Relaxed point defects in Ga2ZnS2Se2 (C2)

Each is one defect in a periodic cell, named by the atoms that it adds and removes. Nearby atoms may have rearranged, and its site needn't be the most stable one. Unless it was free, the lattice is the bulk crystal's, which may come from another functional.

Zn in place of one S atom (Ga16S15Se16Zn9, charge -2), loosely relaxed in r2SCAN+rVV10:
56
Lattice="0 -10.7596 0 4.8055 0 -9.6739 11.8872 0 0.0422" pbc="T T T"
Ga 4.832 -5.274 -9.619
S 9.038 -1.268 -9.05
S 9.039 -6.644 -8.964
S 14.99 -9.412 -8.931
S 14.956 -4.029 -8.92
Zn 7.271 -2.657 -8.601
Zn 7.32 -8.102 -8.515
Zn 13.177 -5.409 -8.491
Zn 13.211 -0.062 -8.505
Se 5.3 -1.476 -7.921
Se 11.265 -9.458 -7.848
Se 5.303 -6.825 -7.756
Se 11.151 -4.128 -7.849
Se 8.078 -9.522 -6.667
Se 7.91 -4.116 -6.678
Se 13.762 -1.546 -6.64
Se 13.854 -6.873 -6.536
Ga 5.848 -10.552 -6.227
Ga 11.868 -8.127 -5.961
Ga 6.026 -5.397 -5.967
Ga 11.845 -2.736 -6.039
Zn 4.068 -9.049 -5.757
S 10.134 -6.69 -5.395
S 4.196 -4.048 -5.424
S 10.078 -1.349 -5.434
Ga 14.31 -10.569 -4.969
Ga 8.317 -8.053 -4.816
Ga 8.291 -2.678 -4.806
Ga 2.417 -5.383 -4.726
S 6.536 -1.295 -4.33
S 12.473 -4.03 -4.197
S 12.34 -9.437 -4.146
S 6.723 -6.553 -4.112
Ga 4.727 -7.924 -3.806
Ga 4.781 -2.603 -3.646
Ga 10.613 -0.025 -3.58
Ga 10.725 -5.405 -3.548
Se 2.839 -1.367 -3.09
Se 8.697 -9.514 -2.933
Se 8.819 -4.102 -2.934
Se 2.81 -6.722 -2.838
Se 5.453 -9.351 -1.895
Se 5.508 -4.03 -1.851
Se 11.443 -1.404 -1.82
Se 11.431 -6.802 -1.746
Zn 3.558 -10.729 -1.188
Zn 9.457 -8.101 -1.03
Zn 3.563 -5.303 -1.039
Zn 9.511 -2.694 -1.018
S 1.73 -3.983 -0.655
S 7.729 -1.28 -0.671
S 1.771 -9.35 -0.642
S 7.716 -6.662 -0.619
Ga 0.058 -10.673 -0.003
Ga 5.94 -7.934 -0.021
Ga 5.984 -2.536 -0.004

Zn in place of one S atom (Ga16S15Se16Zn9, charge -4), loosely relaxed in r2SCAN+rVV10:
56
Lattice="0 -10.7596 0 4.8055 0 -9.6739 11.8872 0 0.0422" pbc="T T T"
Ga 4.884 -10.684 -9.629
Ga 10.71 -7.977 -9.637
Ga 10.764 -2.54 -9.647
S 14.926 -9.411 -9.028
S 14.966 -3.99 -8.956
S 9.038 -1.28 -8.969
S 8.998 -6.654 -8.947
Zn 7.223 -2.631 -8.567
Zn 7.301 -8.152 -8.505
Zn 13.153 -5.325 -8.546
Zn 13.182 -0.097 -8.427
Se 11.244 -9.462 -7.765
Se 5.301 -6.743 -7.843
Se 11.157 -4.09 -7.808
Se 5.307 -1.393 -7.838
Se 7.894 -4.148 -6.676
Se 7.883 -9.551 -6.623
Zn 3.779 -8.624 -6.627
Se 13.731 -6.722 -6.564
Se 13.826 -1.471 -6.549
Ga 11.916 -2.672 -6.02
Ga 5.482 -10.362 -5.872
Ga 11.887 -8.162 -5.885
Ga 6.007 -5.419 -5.937
S 10.141 -6.71 -5.4
S 4.222 -4.023 -5.397
S 10.089 -1.377 -5.383
Ga 3.005 -10.41 -4.916
Ga 8.283 -8.05 -4.856
Ga 8.31 -2.75 -4.766
Ga 2.465 -5.363 -4.682
Ga 4.63 -8.485 -4.164
S 6.627 -6.669 -4.164
S 12.499 -4.02 -4.181
S 6.606 -1.399 -4.245
S 12.437 -9.441 -4.125
Ga 10.666 -10.715 -3.597
Ga 10.775 -5.432 -3.572
Ga 4.848 -2.646 -3.548
Se 8.694 -9.505 -2.967
Se 2.876 -1.493 -2.983
Se 2.903 -6.803 -2.927
Se 8.861 -4.181 -2.916
Se 5.46 -9.387 -1.789
Se 5.561 -4.104 -1.772
Se 11.427 -1.362 -1.813
Se 11.458 -6.8 -1.746
Zn 3.592 -0.025 -1.151
Zn 9.435 -8.053 -1.106
Zn 3.549 -5.374 -1.095
Zn 9.503 -2.664 -1.046
S 1.778 -9.377 -0.652
S 1.79 -3.915 -0.717
S 7.679 -6.678 -0.584
S 7.715 -1.282 -0.629
Ga 0.071 -5.191 -0.009

Zn in place of one S atom (Ga16S15Se16Zn9, charge -1, atomic moments summing to 0.7 μB), relaxed in r2SCAN+rVV10:
56
Lattice="0 -10.7596 0 4.8055 0 -9.6739 11.8872 0 0.0422" pbc="T T T"
Ga 4.846 -10.655 -9.649
Ga 4.826 -5.271 -9.63
S 9.009 -1.258 -9.057
S 9.032 -6.652 -8.986
S 14.972 -9.407 -8.886
S 14.965 -4.02 -8.916
Zn 7.238 -2.639 -8.572
Zn 7.305 -8.094 -8.544
Zn 13.174 -5.395 -8.521
Zn 13.169 -0.064 -8.52
Se 11.141 -4.146 -7.851
Se 11.227 -9.453 -7.844
Se 5.311 -6.813 -7.76
Se 5.282 -1.388 -7.813
Se 7.905 -4.101 -6.669
Se 13.744 -1.574 -6.68
Se 8.045 -9.495 -6.65
Se 13.873 -6.887 -6.557
Ga 5.919 -10.529 -6.079
Ga 11.875 -8.128 -5.967
Ga 6.017 -5.374 -5.977
Ga 11.837 -2.762 -6.036
Zn 3.917 -9.009 -5.85
S 10.157 -6.67 -5.402
S 4.196 -4.026 -5.434
S 10.09 -1.349 -5.415
Ga 14.253 -10.62 -5.024
Ga 8.378 -8.037 -4.793
Ga 2.431 -5.384 -4.757
Ga 8.3 -2.669 -4.795
S 6.54 -1.277 -4.269
S 12.362 -9.443 -4.155
S 12.496 -4.038 -4.187
S 6.719 -6.574 -4.129
Ga 4.86 -8.005 -3.824
Ga 4.762 -2.604 -3.637
Ga 10.641 -0.034 -3.558
Ga 10.741 -5.398 -3.536
Se 2.827 -1.344 -3.117
Se 8.732 -9.505 -2.919
Se 2.888 -6.804 -2.93
Se 8.817 -4.109 -2.932
Se 5.475 -9.391 -1.895
Se 5.488 -4.037 -1.856
Se 11.469 -6.807 -1.75
Se 11.452 -1.405 -1.782
Zn 3.531 -10.726 -1.196
Zn 3.545 -5.34 -1.076
Zn 9.491 -8.093 -1.01
Zn 9.503 -2.688 -1.013
S 7.707 -1.29 -0.68
S 1.75 -9.349 -0.649
S 7.727 -6.67 -0.638
S 1.737 -3.981 -0.643
Ga 5.947 -7.926 -0.03
Ga 5.956 -2.54 -0.001

Zn in place of one S atom (Ga16S15Se16Zn9, charge -3, atomic moments summing to 0.6 μB), relaxed in r2SCAN+rVV10:
56
Lattice="0 -10.7596 0 4.8055 0 -9.6739 11.8872 0 0.0422" pbc="T T T"
Ga 4.86 -5.215 -9.671
Ga 4.89 -10.677 -9.581
S 9.012 -6.683 -8.958
S 9.017 -1.252 -9.03
S 14.953 -9.399 -8.914
S 14.965 -4.001 -8.949
Zn 13.128 -5.314 -8.578
Zn 7.222 -2.613 -8.562
Zn 7.312 -8.163 -8.484
Zn 13.167 -0.092 -8.463
Se 11.218 -9.475 -7.815
Se 5.304 -6.768 -7.812
Se 11.139 -4.083 -7.822
Se 5.311 -1.385 -7.787
Se 7.904 -4.136 -6.679
Se 7.874 -9.548 -6.573
Se 13.708 -6.722 -6.587
Se 13.826 -1.542 -6.634
Zn 3.71 -8.581 -6.465
Ga 11.898 -2.692 -6.014
Ga 11.856 -8.163 -5.93
Ga 6.019 -5.408 -5.947
Ga 5.558 -10.449 -5.732
S 10.138 -6.702 -5.39
S 4.217 -4.033 -5.403
S 10.103 -1.366 -5.378
Ga 2.858 -10.499 -5.086
Ga 8.316 -8.051 -4.812
Ga 8.348 -2.761 -4.764
Ga 2.438 -5.364 -4.704
S 12.446 -9.467 -4.184
Ga 4.725 -8.268 -4.173
S 12.498 -4.014 -4.165
S 6.637 -1.422 -4.192
S 6.65 -6.638 -4.139
Ga 10.686 -10.731 -3.567
Ga 4.838 -2.66 -3.567
Ga 10.782 -5.441 -3.545
Se 2.892 -1.393 -3.095
Se 2.896 -6.82 -2.951
Se 8.733 -9.503 -2.922
Se 8.867 -4.185 -2.904
Se 5.449 -9.378 -1.906
Se 5.518 -4.102 -1.778
Se 11.448 -1.36 -1.769
Se 11.485 -6.823 -1.735
Zn 3.568 -10.74 -1.194
Zn 3.532 -5.4 -1.086
Zn 9.475 -8.067 -1.04
Zn 9.509 -2.664 -1.038
S 1.783 -3.943 -0.684
S 7.709 -1.283 -0.655
S 1.763 -9.362 -0.636
S 7.694 -6.689 -0.615
Ga 5.909 -7.982 -0.032
Ga 5.945 -2.528 0.01

Zn in place of one Se atom (Ga16S16Se15Zn9, charge +2), loosely relaxed in r2SCAN+rVV10:
56
Lattice="0 -10.7596 0 4.8055 0 -9.6739 11.8872 0 0.0422" pbc="T T T"
Ga 10.821 -7.897 -9.651
Ga 4.903 -10.573 -9.648
Ga 10.767 -2.442 -9.642
S 9.065 -6.626 -8.971
S 14.976 -3.914 -8.963
S 8.992 -1.22 -8.973
S 15.108 -9.16 -8.876
Zn 7.602 -8.3 -8.666
Zn 13.11 -5.24 -8.641
Zn 13.238 -10.658 -8.481
Zn 7.26 -2.658 -8.512
Se 11.228 -9.447 -7.814
Se 11.156 -4.027 -7.824
Se 5.248 -1.368 -7.835
Zn 4.177 -7.61 -7.218
Se 7.725 -4.287 -6.739
Se 13.873 -1.41 -6.652
Se 7.918 -9.483 -6.605
Se 13.774 -6.662 -6.642
Ga 5.702 -5.729 -6.283
Ga 11.899 -8.09 -6.007
Ga 11.903 -2.648 -6.038
Ga 6.01 -0.035 -6.033
S 10.141 -6.671 -5.463
S 4.189 -4.024 -5.464
S 4.244 -9.351 -5.405
S 10.077 -1.359 -5.435
Ga 8.284 -2.826 -4.899
Ga 14.285 -10.753 -4.792
Ga 8.355 -8.001 -4.758
Ga 2.436 -5.276 -4.756
S 12.506 -9.393 -4.199
S 6.583 -6.633 -4.237
S 12.509 -3.946 -4.181
S 6.607 -1.348 -4.228
Ga 10.736 -5.337 -3.67
Ga 4.82 -2.714 -3.646
Ga 10.702 -0.022 -3.621
Ga 4.888 -7.998 -3.53
Se 2.873 -6.824 -2.987
Se 8.803 -4.14 -2.962
Se 2.891 -1.423 -3.003
Se 8.825 -9.472 -2.928
Se 11.513 -6.739 -1.858
Se 5.56 -9.453 -1.792
Se 5.553 -4.018 -1.795
Se 11.455 -1.318 -1.763
Zn 3.559 -10.73 -1.122
Zn 9.52 -7.968 -1.083
Zn 3.607 -5.373 -1.125
Zn 9.451 -2.591 -1.11
S 1.774 -9.271 -0.724
S 7.724 -6.614 -0.691
S 1.841 -3.937 -0.678
S 7.738 -1.172 -0.614
Ga 11.782 -4.895 -0.411

Zn in place of one Se atom (Ga16S16Se15Zn9, charge -2), loosely relaxed in r2SCAN+rVV10:
56
Lattice="0 -10.7596 0 4.8055 0 -9.6739 11.8872 0 0.0422" pbc="T T T"
Ga 4.862 -5.158 -9.667
S 14.982 -9.348 -9.011
S 14.936 -3.978 -8.995
S 9.035 -1.253 -9.006
S 9.17 -6.652 -8.763
Zn 13.191 -10.743 -8.576
Zn 7.311 -7.98 -8.584
Zn 13.164 -5.391 -8.53
Zn 7.257 -2.611 -8.508
Se 5.3 -6.731 -7.868
Se 11.175 -4.059 -7.854
Se 5.241 -1.387 -7.865
Se 11.214 -9.49 -7.824
Se 7.869 -9.509 -6.681
Se 13.802 -1.475 -6.685
Se 13.829 -6.77 -6.649
Se 7.904 -4.099 -6.64
Ga 11.95 -8.037 -6.089
Ga 5.959 -5.373 -5.99
Ga 11.833 -2.674 -6.036
Ga 5.943 -0.023 -6.047
S 4.183 -9.466 -5.532
S 10.131 -6.724 -5.4
S 4.157 -4.082 -5.406
S 10.073 -1.241 -5.45
Ga 2.46 -0.045 -4.902
Ga 8.293 -8.044 -4.825
Ga 8.353 -2.663 -4.79
Ga 2.425 -5.648 -4.415
S 12.574 -9.392 -4.247
S 6.498 -6.755 -4.236
S 12.407 -3.921 -4.25
S 6.544 -1.346 -4.209
Ga 10.762 -10.724 -3.618
Ga 4.412 -7.98 -3.553
Ga 10.736 -5.307 -3.648
Ga 4.775 -2.77 -3.636
Se 8.827 -9.488 -2.977
Se 8.748 -4.145 -2.959
Se 2.879 -1.435 -2.999
Zn 2.459 -7.041 -2.314
Se 5.6 -9.454 -1.842
Se 11.502 -6.698 -1.834
Se 5.409 -4.143 -1.79
Se 11.467 -1.371 -1.828
Zn 3.648 -10.702 -1.138
Zn 9.51 -8.027 -1.089
Zn 9.482 -2.677 -1.092
Zn 3.416 -5.454 -0.887
S 1.825 -9.293 -0.716
S 7.717 -6.657 -0.678
S 7.704 -1.291 -0.687
S 1.758 -3.842 -0.616
Ga 0.055 -10.591 -0.037
Ga 5.973 -7.95 -0.007
Ga 5.942 -2.556 -0.028

Zn in place of one Se atom (Ga16S16Se15Zn9, charge -1, atomic moments summing to 0.6 μB), loosely relaxed in r2SCAN+rVV10:
56
Lattice="0 -10.7596 0 4.8055 0 -9.6739 11.8872 0 0.0422" pbc="T T T"
Ga 4.856 -5.196 -9.657
S 14.999 -9.324 -8.994
S 14.963 -3.977 -8.984
S 9.024 -1.282 -8.978
S 9.11 -6.67 -8.924
Zn 13.211 -10.73 -8.567
Zn 7.285 -8.012 -8.551
Zn 13.178 -5.365 -8.512
Zn 7.244 -2.653 -8.525
Se 5.277 -6.761 -7.851
Se 5.26 -1.349 -7.897
Se 11.221 -9.473 -7.815
Se 11.161 -4.078 -7.838
Se 7.887 -9.499 -6.665
Se 13.827 -1.459 -6.68
Se 13.824 -6.746 -6.602
Se 7.84 -4.144 -6.634
Ga 11.934 -8.032 -6.065
Ga 11.842 -2.651 -6.066
Ga 5.944 -0.002 -6.058
Ga 5.894 -5.41 -5.956
S 4.19 -9.433 -5.465
S 10.07 -1.253 -5.46
S 10.105 -6.708 -5.413
S 4.097 -4.094 -5.369
Ga 2.449 -0.032 -4.883
Ga 8.276 -8.04 -4.8
Ga 8.34 -2.679 -4.813
Ga 2.277 -5.508 -4.474
S 12.567 -9.376 -4.232
S 6.453 -6.781 -4.182
S 12.378 -3.879 -4.23
S 6.538 -1.346 -4.235
Ga 10.76 -10.73 -3.631
Ga 10.717 -5.312 -3.644
Ga 4.764 -2.74 -3.636
Ga 4.505 -8.139 -3.412
Se 8.834 -9.492 -2.97
Se 8.751 -4.131 -2.954
Se 2.872 -1.425 -2.981
Zn 2.477 -7.042 -2.579
Se 11.551 -6.713 -1.854
Se 5.674 -9.559 -1.79
Se 5.455 -4.114 -1.81
Se 11.476 -1.352 -1.826
Zn 3.647 -10.722 -1.1
Zn 9.533 -8.033 -1.091
Zn 9.508 -2.671 -1.08
Zn 3.478 -5.381 -0.987
S 1.852 -9.263 -0.741
S 7.747 -6.651 -0.658
S 1.754 -3.892 -0.653
S 7.722 -1.299 -0.659
Ga 0.065 -10.55 -0.062
Ga 6.01 -7.962 -0.012
Ga 5.955 -2.551 -0.002

Zn in place of one Ga atom (Ga15S16Se16Zn9, charge -1), relaxed in r2SCAN+rVV10:
56
Lattice="0 -10.7596 0 4.8055 0 -9.6739 11.8872 0 0.0422" pbc="T T T"
Ga 4.812 -5.222 -9.672
S 14.933 -9.355 -8.976
S 9.001 -6.647 -8.992
S 14.949 -3.965 -8.973
S 9.015 -1.276 -8.972
Zn 7.226 -8.042 -8.57
Zn 7.221 -2.651 -8.574
Zn 13.161 -5.343 -8.541
Zn 13.168 -0.021 -8.53
Se 11.19 -9.45 -7.826
Se 5.234 -6.77 -7.836
Se 11.163 -4.088 -7.822
Se 5.243 -1.373 -7.835
Se 7.908 -9.494 -6.671
Se 7.885 -4.117 -6.67
Se 13.832 -1.444 -6.662
Se 13.819 -6.811 -6.646
Ga 11.926 -2.668 -6.06
Ga 5.952 -10.725 -6.037
Ga 11.892 -8.088 -6.001
Ga 5.955 -5.376 -6.042
S 4.22 -9.355 -5.453
S 10.116 -6.677 -5.433
S 4.186 -4.002 -5.433
S 10.128 -1.316 -5.421
Zn 2.411 -10.731 -4.84
Ga 8.355 -8.06 -4.815
Ga 2.409 -5.378 -4.838
Ga 8.356 -2.681 -4.817
S 12.477 -9.368 -4.196
S 6.578 -6.689 -4.216
S 12.509 -4.011 -4.214
S 6.57 -1.329 -4.23
Ga 10.745 -10.727 -3.601
Ga 4.806 -8.092 -3.635
Ga 10.744 -5.377 -3.596
Ga 4.77 -2.666 -3.58
Se 8.779 -9.507 -2.962
Se 2.872 -6.818 -2.991
Se 8.804 -4.128 -2.966
Se 2.858 -1.448 -2.976
Se 5.502 -9.448 -1.804
Se 11.457 -6.764 -1.795
Se 5.526 -4.086 -1.816
Se 11.449 -1.372 -1.8
Zn 9.469 -8.043 -1.068
Zn 3.533 -5.343 -1.095
Zn 9.474 -2.652 -1.067
Zn 3.526 -0.019 -1.11
S 1.76 -9.345 -0.673
S 7.694 -6.641 -0.655
S 1.743 -3.958 -0.676
S 7.68 -1.271 -0.677
Ga 0.006 -10.594 -0.002
Ga 5.95 -7.907 0.022
Ga 5.949 -2.539 0.018

Ga in place of one S atom (Ga17S15Se16Zn8, charge +1), relaxed in r2SCAN+rVV10:
56
Lattice="0 -10.7596 0 4.8055 0 -9.6739 11.8872 0 0.0422" pbc="T T T"
Ga 16.628 -5.31 -9.584
Ga 4.93 -10.662 -9.547
S 14.876 -9.422 -9.018
S 8.986 -6.656 -8.974
S 8.919 -1.28 -9.029
S 14.973 -3.974 -8.882
Zn 13.084 -5.223 -8.678
Zn 13.037 -0.107 -8.559
Zn 7.34 -8.175 -8.485
Zn 7.153 -2.64 -8.446
Se 11.171 -9.455 -7.84
Se 11.117 -4.087 -7.808
Se 5.255 -6.931 -7.652
Se 5.287 -1.155 -7.53
Ga 15.222 -8.638 -6.812
Se 13.65 -6.703 -6.651
Se 13.825 -1.513 -6.726
Se 8.043 -9.522 -6.561
Se 7.864 -4.17 -6.628
Ga 11.776 -8.115 -5.984
Ga 11.918 -2.729 -6.005
Ga 5.991 -5.43 -5.851
Ga 5.973 -10.359 -5.63
S 10.168 -6.605 -5.392
S 4.197 -4.027 -5.447
S 10.154 -1.376 -5.35
Ga 14.302 -10.475 -5.202
Ga 8.462 -8.017 -4.772
Ga 8.357 -2.736 -4.763
Ga 2.518 -5.44 -4.72
S 12.472 -9.388 -4.212
S 12.615 -4.044 -4.164
S 6.672 -6.739 -4.085
S 6.637 -1.346 -4.14
Ga 5.104 -8.492 -3.896
Ga 4.782 -2.607 -3.653
Ga 10.822 -5.363 -3.516
Ga 10.767 -0.046 -3.523
Se 2.961 -1.091 -3.299
Se 3.088 -7.083 -3.122
Se 8.834 -9.519 -2.917
Se 8.856 -4.163 -2.9
Se 5.395 -4.053 -1.856
Se 11.528 -6.836 -1.759
Se 5.561 -9.511 -1.747
Se 11.519 -1.397 -1.687
Zn 3.501 -5.477 -1.152
Zn 3.521 -10.71 -1.142
Zn 9.455 -7.964 -1.118
Zn 9.511 -2.676 -1.018
S 7.667 -6.622 -0.68
S 7.664 -1.34 -0.697
S 1.746 -9.314 -0.636
S 1.724 -4.089 -0.511
Ga 5.923 -7.9 -0.006
Ga 5.869 -2.542 0

Ga in place of one S atom (Ga17S15Se16Zn8, charge +3), relaxed in r2SCAN+rVV10:
56
Lattice="0 -10.7596 0 4.8055 0 -9.6739 11.8872 0 0.0422" pbc="T T T"
Ga 10.801 -7.901 -9.595
Ga 4.833 -5.164 -9.627
Ga 10.804 -2.537 -9.62
Ga 16.231 -0.175 -9.513
S 9.035 -6.615 -9.025
S 9.031 -1.249 -8.958
S 14.913 -9.305 -8.918
S 14.95 -3.949 -8.943
Zn 7.268 -2.678 -8.603
Zn 13.089 -10.732 -8.498
Zn 13.169 -5.343 -8.534
Zn 7.329 -7.775 -8.222
Se 11.14 -9.461 -7.762
Se 5.199 -6.78 -7.836
Se 11.175 -4.092 -7.794
Se 5.275 -1.424 -7.807
Se 7.907 -9.536 -6.684
Se 7.89 -4.122 -6.683
Se 13.855 -6.834 -6.65
Se 13.835 -1.429 -6.64
Ga 5.944 -10.743 -6.019
Ga 11.909 -8.034 -6.022
Ga 5.957 -5.361 -6.036
Ga 11.899 -2.69 -6.022
S 4.173 -9.361 -5.456
S 10.131 -6.686 -5.441
S 4.165 -4.015 -5.435
S 10.122 -1.314 -5.429
Ga 8.379 -8.079 -4.811
Ga 14.251 -5.361 -4.843
Ga 8.345 -2.698 -4.813
Ga 2.436 -0.011 -4.845
S 12.518 -9.403 -4.15
S 6.6 -6.698 -4.231
S 12.519 -4 -4.176
S 6.562 -1.32 -4.215
Ga 4.854 -8.078 -3.648
Ga 10.739 -5.362 -3.645
Ga 4.812 -2.718 -3.614
Ga 10.69 -0.027 -3.594
Se 8.77 -9.545 -2.962
Se 2.952 -6.752 -2.973
Se 8.792 -4.166 -2.965
Se 2.83 -1.467 -2.986
Se 5.573 -9.402 -1.817
Se 11.393 -6.749 -1.752
Se 5.562 -4.063 -1.806
Se 11.484 -1.427 -1.816
Ga 1.467 -8.552 -1.7
Zn 3.923 -0.238 -1.255
Zn 9.396 -8.091 -1.079
Zn 3.571 -5.237 -1.056
Zn 9.429 -2.723 -1.072
S 1.739 -3.927 -0.713
S 7.696 -6.633 -0.648
S 7.714 -1.251 -0.647

Ga in place of one S atom (Ga17S15Se16Zn8, charge -1), relaxed in r2SCAN+rVV10:
56
Lattice="0 -10.7596 0 4.8055 0 -9.6739 11.8872 0 0.0422" pbc="T T T"
Ga 4.824 -5.268 -9.63
S 9.024 -6.631 -8.97
S 9.038 -1.26 -9.047
S 14.99 -9.403 -8.925
S 14.958 -4.011 -8.927
Zn 7.288 -8.075 -8.554
Zn 7.269 -2.651 -8.612
Zn 13.184 -5.402 -8.508
Zn 13.19 -0.029 -8.538
Se 11.159 -4.123 -7.857
Se 5.294 -1.452 -7.92
Se 11.243 -9.449 -7.839
Se 5.285 -6.817 -7.77
Se 8.048 -9.504 -6.694
Se 7.907 -4.116 -6.695
Se 13.756 -1.522 -6.662
Se 13.862 -6.871 -6.56
Ga 5.969 -10.671 -6.209
Ga 11.871 -8.097 -5.983
Ga 6 -5.367 -6.009
Ga 11.837 -2.733 -6.05
S 4.182 -4.013 -5.453
Ga 4.162 -9.318 -5.44
S 10.124 -6.687 -5.402
S 10.075 -1.342 -5.441
Ga 14.176 -10.681 -4.916
Ga 8.316 -8.054 -4.819
Ga 2.407 -5.359 -4.775
Ga 8.315 -2.706 -4.812
S 6.563 -1.314 -4.311
S 12.349 -9.428 -4.161
S 12.473 -4.016 -4.208
S 6.683 -6.552 -4.146
Ga 4.778 -7.864 -3.679
Ga 4.782 -2.623 -3.654
Ga 10.732 -5.403 -3.554
Ga 10.613 -0.03 -3.583
Se 2.84 -1.389 -3.059
Se 8.707 -9.506 -2.941
Se 2.829 -6.701 -2.878
Se 8.82 -4.114 -2.936
Se 5.476 -9.353 -1.865
Se 5.512 -4.03 -1.855
Se 11.443 -6.8 -1.757
Se 11.446 -1.403 -1.826
Zn 3.553 -10.716 -1.166
Zn 9.468 -8.095 -1.028
Zn 3.559 -5.283 -1.041
Zn 9.506 -2.683 -1.027
S 1.764 -9.339 -0.673
S 1.722 -3.974 -0.661
S 7.723 -1.27 -0.685
S 7.719 -6.661 -0.631
Ga 0.047 -10.65 -0.025
Ga 5.944 -7.908 0.006
Ga 5.984 -2.528 -0.009

Ga in place of one S atom (Ga17S15Se16Zn8, charge -3), loosely relaxed in r2SCAN+rVV10:
56
Lattice="0 -10.7596 0 4.8055 0 -9.6739 11.8872 0 0.0422" pbc="T T T"
Ga 10.763 -2.53 -9.651
Ga 4.864 -10.675 -9.639
Ga 10.726 -7.953 -9.648
S 14.933 -9.406 -9.043
S 9.002 -6.661 -8.952
S 14.959 -3.975 -8.963
S 9.029 -1.271 -8.983
Zn 13.144 -5.315 -8.561
Zn 7.231 -2.642 -8.576
Zn 7.274 -8.126 -8.515
Zn 13.197 -0.075 -8.464
Se 5.285 -6.729 -7.856
Se 11.248 -9.458 -7.79
Se 11.15 -4.081 -7.815
Se 5.302 -1.416 -7.845
Se 7.893 -4.143 -6.677
Se 7.921 -9.549 -6.646
Se 13.735 -6.714 -6.592
Se 13.821 -1.482 -6.58
Ga 3.914 -8.789 -6.287
Ga 5.999 -5.417 -5.961
Ga 11.909 -2.686 -6.017
Ga 5.65 -10.517 -5.907
Ga 11.898 -8.137 -5.92
S 10.136 -6.707 -5.41
S 4.209 -4.029 -5.396
S 10.097 -1.357 -5.399
Ga 2.819 -10.516 -4.892
Ga 8.297 -8.053 -4.861
Ga 8.32 -2.728 -4.795
Ga 2.434 -5.372 -4.712
S 6.622 -6.669 -4.163
S 12.491 -4.013 -4.17
S 6.594 -1.382 -4.226
S 12.447 -9.434 -4.144
Ga 4.68 -8.352 -3.959
Ga 10.684 -10.732 -3.591
Ga 10.75 -5.416 -3.581
Ga 4.828 -2.664 -3.562
Se 8.721 -9.503 -2.98
Se 2.865 -1.463 -2.997
Se 2.886 -6.79 -2.914
Se 8.832 -4.155 -2.938
Se 5.476 -9.416 -1.799
Se 11.451 -6.784 -1.765
Se 5.548 -4.093 -1.781
Se 11.442 -1.381 -1.814
Zn 9.445 -8.054 -1.107
Zn 3.55 -5.362 -1.077
Zn 9.493 -2.66 -1.058
Zn 3.56 -0.003 -1.133
S 1.761 -9.364 -0.657
S 1.784 -3.918 -0.72
S 7.683 -6.667 -0.613
S 7.708 -1.277 -0.643
Ga 0.053 -5.183 -0.02

Ga in place of one S atom (Ga17S15Se16Zn8, charge -2, atomic moments summing to 0.5 μB), loosely relaxed in r2SCAN+rVV10:
56
Lattice="0 -10.7596 0 4.8055 0 -9.6739 11.8872 0 0.0422" pbc="T T T"
Ga 4.849 -5.244 -9.638
S 14.973 -9.399 -8.97
S 9.011 -6.645 -8.963
S 9.032 -1.262 -9.034
S 14.957 -4.006 -8.939
Zn 7.26 -2.655 -8.604
Zn 7.274 -8.094 -8.523
Zn 13.157 -5.365 -8.522
Zn 13.204 -0.042 -8.507
Se 5.298 -1.45 -7.899
Se 11.25 -9.458 -7.823
Se 5.257 -6.811 -7.786
Se 11.143 -4.104 -7.842
Se 8.03 -9.524 -6.676
Se 7.896 -4.13 -6.686
Se 13.81 -6.805 -6.582
Se 13.768 -1.514 -6.627
Ga 5.872 -10.615 -6.136
Ga 11.879 -8.107 -5.966
Ga 5.998 -5.404 -5.991
Ga 11.855 -2.725 -6.03
Ga 4.093 -9.063 -5.797
S 10.126 -6.697 -5.4
S 4.195 -4.028 -5.424
S 10.084 -1.347 -5.427
Ga 2.472 -10.612 -4.943
Ga 8.311 -8.059 -4.826
Ga 2.414 -5.37 -4.753
Ga 8.317 -2.718 -4.8
S 6.573 -1.336 -4.293
S 12.385 -9.433 -4.163
S 12.482 -4.019 -4.188
S 6.676 -6.588 -4.137
Ga 4.752 -8.014 -3.765
Ga 10.735 -5.406 -3.558
Ga 4.793 -2.622 -3.625
Ga 10.642 -0.016 -3.588
Se 8.712 -9.517 -2.955
Se 2.835 -1.415 -3.035
Se 2.848 -6.735 -2.881
Se 8.823 -4.129 -2.927
Se 5.478 -9.375 -1.84
Se 11.44 -6.793 -1.756
Se 5.526 -4.041 -1.835
Se 11.445 -1.399 -1.821
Zn 3.553 -10.726 -1.164
Zn 9.456 -8.086 -1.058
Zn 3.563 -5.308 -1.055
Zn 9.506 -2.68 -1.031
S 1.761 -9.348 -0.657
S 1.75 -3.953 -0.692
S 7.724 -1.273 -0.664
S 7.702 -6.663 -0.624
Ga 0.047 -10.661 -0.004
Ga 5.935 -7.927 0.016
Ga 5.977 -2.526 0.002
